Relaxed structures from a DFT study of Si on As's site at the Ga core of the 90° Shockley partial in GaAs (F-43m)

They can include metastable forms and reference structures, such as a clean host or a free molecule. Learned potentials proposed many of the starting structures, and made any amorphous part.

The defect in the dipole's cell (As287Ga288Si, charge -1), relaxed in r2SCAN:
576
Lattice="19.6274 -19.6999 0.0151 21.968 19.6999 -0.0305 0 0 16.0337" pbc="T T T"
Ga 22.725 -15.979 0.044
As 15.681 -13.542 0.031
As 22.623 -13.525 0.026
Ga 17.997 -12.716 0.029
Ga 24.895 -12.653 0.011
As 10.983 -10.261 0.033
As 17.968 -10.256 0.016
Ga 13.318 -9.435 0.01
Ga 20.284 -9.433 0.01
As 20.322 -6.975 -0.001
Ga 29.515 -6.184 -0.005
Ga 8.666 -6.05 0.029
As 36.24 -3.785 -0.006
As 8.682 -3.556 0.037
Ga 3.845 -2.872 0.048
As 38.259 -0.437 0.007
As 35.453 2.815 0.026
As 7.582 3.039 0.017
Ga 30.601 3.601 0.044
Ga 37.761 3.698 0.02
As 30.602 6.094 0.016
As 23.58 6.169 -0.011
Ga 32.94 6.946 0.008
Ga 18.966 6.964 -0.014
Ga 25.919 6.983 -0.006
As 19.008 9.419 -0.004
As 25.965 9.452 0
Ga 14.435 10.217 0.006
Ga 21.314 10.251 -0.004
Ga 28.298 10.285 0.011
As 14.412 12.651 0.039
As 21.291 12.707 0.005
As 28.304 12.766 0.005
Ga 16.697 13.478 -0.01
Ga 23.597 13.536 0.005
As 23.506 15.993 0.013
Ga 18.866 16.798 0.004
As 20.448 -16.823 0.052
As 3.518 -0.413 0.142
Ga 1.177 0.425 0.096
Ga 31.892 -3.009 0.154
Ga 7.678 0.637 0.153
As 32.453 -0.622 0.629
Ga 10.907 0.634 1.735
As 34.702 -0.608 1.79
As 12.277 -3.648 1.917
As 28.755 -0.465 1.884
As 14.969 -0.392 1.907
Ga 24.306 0.427 1.913
As 16.987 -16.826 2.048
Ga 19.285 -15.989 2.05
As 19.168 -13.536 2.032
As 26.032 -13.449 2.018
Ga 14.468 -12.763 2.035
Ga 21.468 -12.71 2.029
As 14.467 -10.28 2.023
As 21.437 -10.256 2.012
As 28.304 -10.23 1.986
Ga 30.619 -9.492 1.989
Ga 9.818 -9.401 2.038
Ga 16.798 -9.446 2.022
Ga 23.734 -9.42 2.008
As 30.609 -7.072 1.987
As 16.841 -6.977 2.016
As 23.766 -6.971 1.995
As 9.84 -6.906 2.034
Ga 19.174 -6.157 2.004
Ga 26.072 -6.159 1.985
Ga 12.197 -6.111 1.979
As 5.08 -3.657 2.049
As 19.297 -3.696 1.999
As 26.163 -3.707 1.971
Ga 35.113 -3.023 2.012
Ga 21.632 -2.859 1.981
Ga 28.472 -2.921 1.973
Ga 14.663 -2.841 1.977
As 21.944 -0.41 1.965
Ga 17.331 0.405 1.953
Ga 39.285 0.419 2.031
As 4.236 2.888 2.041
As 17.66 2.853 1.976
As 24.624 2.873 1.968
As 10.868 3.036 1.988
Ga 34.153 3.553 2.018
Ga 19.982 3.693 1.978
Ga 27.009 3.658 1.976
Ga 6.456 3.829 2.042
Ga 13.194 3.758 1.967
As 27.085 6.132 1.99
As 34.099 6.06 2.008
As 13.246 6.192 1.983
As 20.106 6.15 1.99
Ga 29.436 6.936 2.025
Ga 8.695 7.047 1.96
Ga 15.553 6.967 1.99
Ga 22.425 6.984 1.992
As 15.573 9.405 2.005
As 22.474 9.443 2.002
As 29.464 9.428 2.013
Ga 17.864 10.24 2.001
Ga 24.795 10.271 2.003
As 17.83 12.689 2.011
As 24.784 12.735 2.009
Ga 20.12 13.521 2.006
Ga 27.108 13.574 2.011
As 20.016 15.973 2.012
Ga 22.298 16.81 2.01
As 21.984 19.269 2.029
Ga 32.9 -6.299 2.085
Ga 7.419 -2.8 2.055
Ga 4.684 0.449 2.124
As 31.7 2.761 2.099
As 32.863 -3.878 2.18
As 7.132 -0.325 2.289
Ga 31.026 0.369 2.327
As 11.676 -0.395 3.802
Ga 11.162 -2.818 3.94
As 25.335 -0.42 3.947
Ga 27.652 0.382 3.884
As 15.672 -13.559 4.036
As 22.611 -13.539 4.036
Ga 17.99 -12.73 4.034
Ga 24.89 -12.691 4.041
As 10.982 -10.274 4.037
As 17.969 -10.27 4.021
As 24.856 -10.253 4.016
Ga 27.153 -9.458 3.998
Ga 13.31 -9.42 4.026
Ga 20.283 -9.443 4.016
As 20.324 -6.986 4.002
As 27.154 -7.031 3.991
As 13.338 -6.937 4.011
Ga 29.467 -6.323 3.99
Ga 15.683 -6.123 4.016
Ga 22.634 -6.15 3.996
Ga 8.678 -6.031 4.046
As 29.456 -3.914 3.963
As 15.78 -3.651 4.016
As 22.749 -3.696 3.98
Ga 3.814 -2.882 4.041
Ga 18.15 -2.855 3.998
Ga 25.063 -2.87 3.97
As 18.418 -0.403 3.997
As 38.084 -0.436 3.971
Ga 1.133 0.416 4.042
Ga 14.006 0.416 3.99
Ga 20.797 0.421 3.973
Ga 35.682 0.39 3.985
As 28.143 2.817 4.002
As 35.41 2.843 4.017
As 14.262 2.874 3.967
As 21.121 2.869 3.976
As 7.547 3.033 4.048
Ga 16.567 3.689 3.987
Ga 23.468 3.696 3.975
Ga 37.746 3.68 4.01
Ga 9.801 3.893 4.027
As 16.667 6.141 3.998
As 23.584 6.158 3.989
As 9.825 6.299 3.974
Ga 32.939 6.929 4.019
Ga 12.138 7.02 3.991
Ga 18.971 6.97 3.996
Ga 25.923 6.976 3.993
As 12.133 9.443 3.992
As 19.006 9.423 4.005
As 25.97 9.448 4.002
Ga 14.443 10.2 4.019
Ga 21.309 10.254 4.005
Ga 28.303 10.286 4.014
As 21.279 12.709 4.012
As 28.312 12.772 4.014
Ga 16.685 13.503 4.022
Ga 23.584 13.531 4.009
As 23.48 15.987 4.012
Ga 18.845 16.813 4.009
As 20.437 -16.83 4.054
Ga 22.717 -15.989 4.064
As 36.219 -3.75 4.056
As 8.695 -3.519 4.061
As 3.471 -0.423 4.06
Ga 30.568 3.608 4.096
As 30.59 6.095 4.055
As 14.423 12.622 4.054
Ga 31.678 -3.045 4.17
Ga 8.081 0.667 4.414
As 31.144 -0.642 4.589
Ga 10.289 0.635 5.489
As 28.866 -0.634 5.736
As 19.154 -13.553 6.042
Ga 14.503 -12.728 6.044
Ga 21.455 -12.725 6.04
As 14.488 -10.259 6.025
As 21.424 -10.27 6.023
As 28.297 -10.231 6.008
Ga 30.61 -9.478 6.014
Ga 9.82 -9.414 6.044
Ga 16.813 -9.437 6.022
Ga 23.72 -9.433 6.018
As 30.598 -7.057 6.016
As 16.856 -6.975 6.004
As 23.746 -6.987 6.004
As 9.832 -6.919 6.047
Ga 19.185 -6.154 6.003
Ga 26.05 -6.192 5.996
Ga 12.178 -6.079 6.023
As 5.011 -3.709 6.042
As 19.312 -3.697 5.986
As 26.11 -3.749 5.981
As 12.23 -3.588 6.023
Ga 28.414 -3.033 5.951
Ga 21.643 -2.86 5.986
Ga 35.045 -2.901 6.048
Ga 7.312 -2.823 6.05
Ga 14.637 -2.794 6.038
As 34.722 -0.451 6.03
As 21.939 -0.411 5.967
Ga 17.291 0.417 6.032
Ga 24.274 0.432 5.964
Ga 39.229 0.402 6.007
As 17.678 2.862 5.992
As 24.604 2.877 5.986
As 10.932 2.964 5.951
Ga 13.225 3.743 5.986
Ga 19.999 3.689 5.986
Ga 26.975 3.683 5.983
As 20.113 6.149 5.997
As 27.073 6.148 6.004
As 34.149 6.136 6.025
As 13.254 6.183 5.987
Ga 8.686 7.044 5.995
Ga 15.556 6.976 6.008
Ga 22.43 6.974 5.995
Ga 29.422 6.957 6.042
As 15.575 9.414 6.026
As 22.469 9.432 6.005
As 29.457 9.437 6.026
Ga 17.866 10.249 6.011
Ga 24.787 10.249 6.007
As 17.831 12.696 6.023
As 24.758 12.709 6.011
Ga 20.116 13.539 6.013
Ga 27.074 13.534 6.013
As 20.011 15.993 6.017
Ga 22.296 16.824 6.016
As 21.983 19.282 6.016
As 16.952 -16.839 6.053
Ga 19.258 -16.01 6.055
As 26.03 -13.485 6.052
Ga 32.895 -6.278 6.062
As 32.842 -3.862 6.12
As 14.892 -0.336 6.14
Ga 4.473 0.417 6.106
As 31.884 2.835 6.1
As 4.22 2.878 6.055
Ga 34.226 3.666 6.058
Ga 6.468 3.778 6.076
As 6.746 -0.411 6.155
Ga 32.388 0.425 6.354
As 10.174 -0.403 7.724
Ga 10.826 -2.796 7.935
As 25.476 -0.418 7.909
Ga 27.886 0.397 7.86
As 15.676 -13.559 8.05
As 22.61 -13.542 8.046
Ga 17.99 -12.728 8.047
Ga 24.885 -12.675 8.042
As 17.968 -10.266 8.029
As 24.858 -10.238 8.024
Ga 13.315 -9.437 8.028
Ga 20.282 -9.438 8.026
Ga 27.155 -9.431 8.008
As 13.359 -6.961 8.001
As 20.323 -6.979 8.011
As 27.165 -7.002 8.006
Ga 15.705 -6.152 8.009
Ga 29.469 -6.239 8.015
Ga 22.635 -6.143 8.008
As 29.485 -3.816 7.99
As 15.833 -3.694 7.989
As 22.757 -3.685 7.993
As 36.198 -3.734 8.048
Ga 18.189 -2.871 7.994
Ga 25.078 -2.858 7.988
As 18.518 -0.425 7.971
As 38.179 -0.432 8.039
Ga 20.841 0.423 7.969
As 28.179 2.843 7.964
As 35.428 2.8 8.047
As 7.627 2.883 8.033
As 21.129 2.872 7.993
As 14.355 3.005 8.003
Ga 23.467 3.703 7.993
Ga 37.733 3.677 8.04
Ga 9.861 3.801 7.968
Ga 16.637 3.76 8
As 30.599 6.092 8.041
As 9.832 6.23 7.977
As 16.708 6.193 8.01
As 23.578 6.159 8.004
Ga 32.943 6.932 8.037
Ga 12.134 7.002 7.991
Ga 19.002 7.003 8.003
Ga 25.914 6.967 8.012
As 12.134 9.427 7.994
As 19.023 9.448 8.013
As 25.949 9.43 8.017
Ga 14.431 10.232 8.029
Ga 28.277 10.249 8.033
Ga 21.323 10.269 8.01
As 21.287 12.722 8.015
As 28.253 12.716 8.025
Ga 16.672 13.525 8.021
Ga 23.59 13.54 8.017
As 23.488 15.995 8.018
Ga 18.836 16.815 8.024
As 20.424 -16.834 8.062
Ga 22.704 -15.997 8.064
As 10.982 -10.271 8.053
Ga 8.601 -6.129 8.052
As 8.514 -3.668 8.062
Ga 31.75 -2.997 8.121
Ga 3.821 -2.87 8.06
As 3.474 -0.418 8.148
Ga 35.81 0.324 8.109
Ga 1.13 0.41 8.08
Ga 7.893 0.398 8.144
Ga 30.593 3.601 8.077
As 14.399 12.665 8.065
Ga 13.86 0.624 8.242
As 32.228 -0.684 8.447
Ga 11.643 0.625 9.345
As 12.253 -3.579 9.879
As 28.736 -0.477 9.947
Ga 24.321 0.424 9.929
As 10.967 2.948 9.937
As 19.165 -13.543 10.05
As 26.043 -13.5 10.024
Ga 21.462 -12.715 10.044
As 14.472 -10.29 10.032
As 21.432 -10.26 10.03
As 28.303 -10.232 10.002
Ga 16.801 -9.453 10.032
Ga 30.618 -9.481 10.008
Ga 23.727 -9.419 10.025
As 30.613 -7.062 10.005
As 16.85 -6.986 10.018
As 23.757 -6.971 10.015
As 9.837 -6.907 10.047
Ga 19.18 -6.159 10.015
Ga 26.061 -6.161 10.008
Ga 12.187 -6.067 9.97
As 19.313 -3.699 10.004
As 26.148 -3.712 10
Ga 21.645 -2.855 9.997
Ga 28.456 -2.93 9.994
Ga 14.692 -2.822 9.972
As 15.212 -0.408 9.998
As 21.963 -0.407 9.97
Ga 17.496 0.413 10.003
Ga 39.308 0.407 10.038
As 4.238 2.872 10.048
As 17.709 2.87 10.001
As 24.628 2.872 9.989
Ga 20.013 3.704 10.003
Ga 27.011 3.657 9.998
Ga 6.487 3.756 10.006
Ga 13.211 3.833 9.983
As 34.103 6.042 10.036
As 27.087 6.131 10.01
As 13.271 6.249 10.009
As 20.124 6.159 10.007
Ga 8.691 7.044 9.97
Ga 15.575 7.003 10.014
Ga 22.436 6.989 10.01
As 15.583 9.435 10.027
As 22.475 9.447 10.016
As 29.466 9.422 10.036
Ga 17.872 10.263 10.017
Ga 24.792 10.27 10.02
As 17.834 12.708 10.02
As 24.771 12.731 10.024
Ga 20.123 13.534 10.021
Ga 27.09 13.565 10.034
As 20.02 15.981 10.019
Ga 22.301 16.813 10.024
As 22.007 19.27 10.046
As 16.976 -16.836 10.066
Ga 19.269 -15.998 10.064
Ga 14.467 -12.773 10.052
Ga 9.821 -9.403 10.059
Ga 32.891 -6.224 10.098
As 32.862 -3.802 10.145
As 5.045 -3.671 10.068
Ga 7.362 -2.793 10.114
Ga 35.102 -2.833 10.061
As 34.653 -0.447 10.098
Ga 4.677 0.429 10.136
As 31.719 2.728 10.109
Ga 34.176 3.524 10.064
Ga 29.441 6.929 10.054
As 7.063 -0.336 10.304
Ga 31.049 0.323 10.278
As 11.759 -0.345 11.654
Ga 11.224 -2.747 11.944
Ga 27.633 0.39 11.914
Ga 35.965 0.376 11.932
Ga 9.841 3.845 11.944
As 22.615 -13.54 12.048
Ga 24.895 -12.694 12.026
As 17.973 -10.262 12.038
As 24.86 -10.254 12.023
Ga 27.157 -9.453 12.01
Ga 13.311 -9.421 12.023
Ga 20.286 -9.437 12.032
As 20.324 -6.981 12.022
As 27.159 -7.025 12.01
As 13.344 -6.939 11.988
Ga 29.471 -6.309 12.004
Ga 15.694 -6.143 12.016
Ga 22.633 -6.144 12.017
As 29.473 -3.901 11.983
As 15.81 -3.681 11.998
As 22.749 -3.691 12.007
As 36.249 -3.741 12.034
Ga 18.176 -2.865 12.004
Ga 25.065 -2.868 12.001
As 18.532 -0.42 12.034
As 25.323 -0.418 11.982
Ga 14.069 0.382 11.981
Ga 20.868 0.423 12.004
As 28.146 2.817 12.023
As 14.275 2.865 11.964
As 21.138 2.875 12.006
As 7.583 2.992 12.033
Ga 16.567 3.688 11.996
Ga 23.478 3.704 11.998
Ga 37.756 3.694 12.036
As 16.678 6.143 12.012
As 23.59 6.166 12.009
As 9.841 6.267 11.959
Ga 32.943 6.927 12.035
Ga 12.136 7.04 12.006
Ga 18.978 6.972 12.009
Ga 25.927 6.985 12.011
As 19.013 9.424 12.015
As 12.134 9.462 12.013
As 25.974 9.457 12.02
Ga 14.442 10.229 12.034
Ga 21.314 10.257 12.021
Ga 28.308 10.297 12.031
As 21.284 12.711 12.025
As 28.321 12.785 12.03
Ga 16.696 13.52 12.031
Ga 23.588 13.535 12.029
As 23.487 15.99 12.033
Ga 18.883 16.814 12.035
As 20.439 -16.829 12.069
Ga 22.721 -15.992 12.061
As 15.688 -13.547 12.055
Ga 17.999 -12.72 12.05
As 10.983 -10.275 12.056
Ga 8.689 -6.007 12.059
As 8.731 -3.494 12.069
Ga 3.82 -2.878 12.069
As 3.501 -0.418 12.099
As 38.292 -0.433 12.075
Ga 1.165 0.419 12.069
As 35.458 2.824 12.062
Ga 30.589 3.569 12.107
As 30.6 6.072 12.078
As 14.426 12.656 12.058
Ga 31.703 -3.03 12.163
Ga 8.181 0.623 12.375
As 31.223 -0.629 12.643
Ga 10.418 0.594 13.47
As 28.904 -0.602 13.745
As 10.917 2.975 13.921
As 26.036 -13.46 14.045
As 21.432 -10.259 14.04
As 14.487 -10.249 14.034
As 28.31 -10.232 14.014
Ga 30.617 -9.46 14.034
Ga 16.814 -9.434 14.039
Ga 23.729 -9.425 14.027
As 16.853 -6.974 14.023
As 23.757 -6.978 14.021
As 30.614 -7.035 14.032
Ga 19.182 -6.156 14.024
Ga 26.064 -6.179 14.014
Ga 12.205 -6.104 14.008
As 19.308 -3.7 14.012
As 26.141 -3.736 14.007
As 12.287 -3.64 13.992
Ga 28.447 -2.995 13.965
Ga 14.673 -2.856 14.015
Ga 21.64 -2.86 14.011
Ga 35.111 -2.917 14.029
As 34.893 -0.455 13.954
As 21.947 -0.412 14.018
Ga 17.371 0.409 14.029
Ga 24.268 0.44 13.997
As 17.668 2.857 14.008
As 24.609 2.885 14.009
Ga 13.203 3.742 13.96
Ga 19.992 3.693 14.008
Ga 26.978 3.695 13.998
Ga 6.468 3.812 14.012
As 20.112 6.15 14.015
As 34.156 6.144 14.044
As 13.254 6.182 13.992
As 27.076 6.159 14.021
Ga 8.704 7.036 13.979
Ga 15.552 6.974 14.014
Ga 22.43 6.98 14.014
As 15.576 9.413 14.033
As 22.473 9.438 14.023
As 29.463 9.444 14.04
Ga 17.871 10.236 14.021
Ga 24.793 10.262 14.026
As 17.847 12.679 14.023
As 24.775 12.724 14.031
Ga 20.131 13.526 14.035
Ga 27.095 13.557 14.033
As 20.038 15.977 14.039
Ga 22.32 16.818 14.045
As 16.983 -16.829 14.079
Ga 19.28 -15.994 14.076
As 19.167 -13.538 14.06
Ga 14.509 -12.717 14.053
Ga 21.466 -12.713 14.052
Ga 9.822 -9.402 14.058
As 9.849 -6.905 14.055
Ga 32.914 -6.26 14.078
As 32.887 -3.831 14.125
As 5.055 -3.683 14.066
Ga 7.385 -2.83 14.089
As 15.014 -0.41 14.063
Ga 4.528 0.434 14.138
Ga 39.382 0.426 14.056
As 31.927 2.802 14.13
As 4.232 2.889 14.061
Ga 34.26 3.677 14.058
Ga 29.427 6.959 14.052
As 22.082 19.283 14.073
As 6.858 -0.394 14.181
Ga 32.627 0.413 14.355
Si 11.233 -0.324 15.633
As 25.469 -0.414 15.93
Ga 27.871 0.409 15.851
Ga 9.876 3.821 15.947
As 24.877 -10.214 16.034
Ga 27.181 -9.412 16.017
As 13.36 -6.965 16.017
As 27.205 -6.97 16.019
Ga 15.704 -6.155 16.033
Ga 22.637 -6.145 16.025
As 15.824 -3.698 16.02
As 22.757 -3.688 16.015
As 29.572 -3.733 16.01
Ga 18.176 -2.878 16.018
Ga 25.078 -2.854 16
Ga 11.09 -2.707 15.967
As 18.492 -0.43 16.018
Ga 13.676 0.437 15.956
Ga 20.819 0.424 16.009
Ga 35.945 0.371 15.958
As 14.22 2.866 15.988
As 21.121 2.873 16.013
As 28.182 2.85 15.975
Ga 16.54 3.673 16.008
Ga 23.463 3.711 16.011
As 16.661 6.129 16.017
As 9.83 6.245 15.987
Ga 12.139 6.994 15.998
As 12.137 9.421 16.009
